Relaxed structures: P63/mmc K3As(0001) on P63/mmc WSe2(0001)

1 cell of K3As(0001) on 3 of WSe2(0001), with [2-1-10] along [1-100]; the film is strained by −0.7% and −0.7% in the plane and +0.2% along its normal. The learned potential PET-MAD placed the film on the substrate, for up to three pairs of terminations. DFT then relaxed up to 6 Å on each side of the interface, with the rest of the substrate held and the rest of the film rigid, and the same atoms of each slab alone.

The interface (5 As, 15 K, 24 Se and 12 W atoms), relaxed in r2SCAN+rVV10:
56
Lattice="0 5.7146 0 -4.949 -2.8573 0 0 0 64" pbc="T T F"
Se -4.942 0.946 7.08
Se -1.643 0.946 7.08
Se -3.293 3.803 7.08
W -4.945 -0.959 8.743
W -3.296 1.898 8.743
W -1.646 4.755 8.743
Se -4.945 0.945 10.404
Se -1.646 0.945 10.404
Se -3.295 3.802 10.404
Se -1.65 -0.952 13.72
Se -3.299 1.905 13.72
Se 0 1.905 13.72
W -3.299 -1.905 15.386
W -1.65 0.952 15.386
W 0 3.81 15.386
Se -1.65 -0.952 17.052
Se -3.299 1.905 17.052
Se 0 1.905 17.052
Se -3.299 -1.905 20.261
Se -1.65 0.952 20.261
Se 0 3.81 20.261
W -1.65 -0.952 21.928
W -3.299 1.905 21.928
W 0 1.905 21.928
Se -3.299 -1.905 23.594
Se -1.65 0.952 23.594
Se 0 3.81 23.594
Se -1.689 -0.963 26.859
Se -3.339 1.898 26.859
Se -0.042 1.896 26.86
W -3.339 -1.912 28.528
W -1.693 0.942 28.528
W -0.038 3.801 28.528
Se -1.684 -0.966 30.2
Se -3.339 1.905 30.199
Se -0.049 1.892 30.197
K -3.375 -0.01 32.98
K -0.089 -0.013 34.346
As -1.739 2.844 34.73
K -3.398 -0.014 36.412
K -1.752 2.843 38.083
As -3.401 -0.014 39.796
K -0.102 -0.014 39.796
K -1.752 2.843 41.509
K -3.401 -0.014 43.179
K -0.102 -0.014 44.892
As -1.752 2.843 44.892
K -3.401 -0.014 46.605
K -1.752 2.843 48.276
As -3.401 -0.014 49.989
K -0.102 -0.014 49.989
K -1.752 2.843 51.701
K -3.404 -0.018 53.389
K -0.102 -0.016 55.126
As -1.756 2.834 55.129
K -3.406 -0.013 56.892

The strained slab of P63/mmc K3As(0001) alone (5 As and 15 K atoms), relaxed in r2SCAN+rVV10:
20
Lattice="0 5.7146 0 -4.949 -2.8573 0 0 0 38.4" pbc="T T F"
K -3.416 -0.018 7.198
K -0.112 -0.022 8.966
As -1.761 2.835 8.96
K -3.409 -0.022 10.704
K -1.761 2.837 12.393
As -3.411 -0.02 14.105
K -0.111 -0.02 14.105
K -1.761 2.837 15.818
K -3.411 -0.02 17.489
K -0.111 -0.02 19.202
As -1.761 2.837 19.202
K -3.411 -0.02 20.915
K -1.761 2.837 22.585
As -3.411 -0.02 24.298
K -0.111 -0.02 24.298
K -1.761 2.837 26.011
K -3.413 -0.024 27.699
K -0.111 -0.022 29.436
As -1.766 2.829 29.439
K -3.415 -0.019 31.202
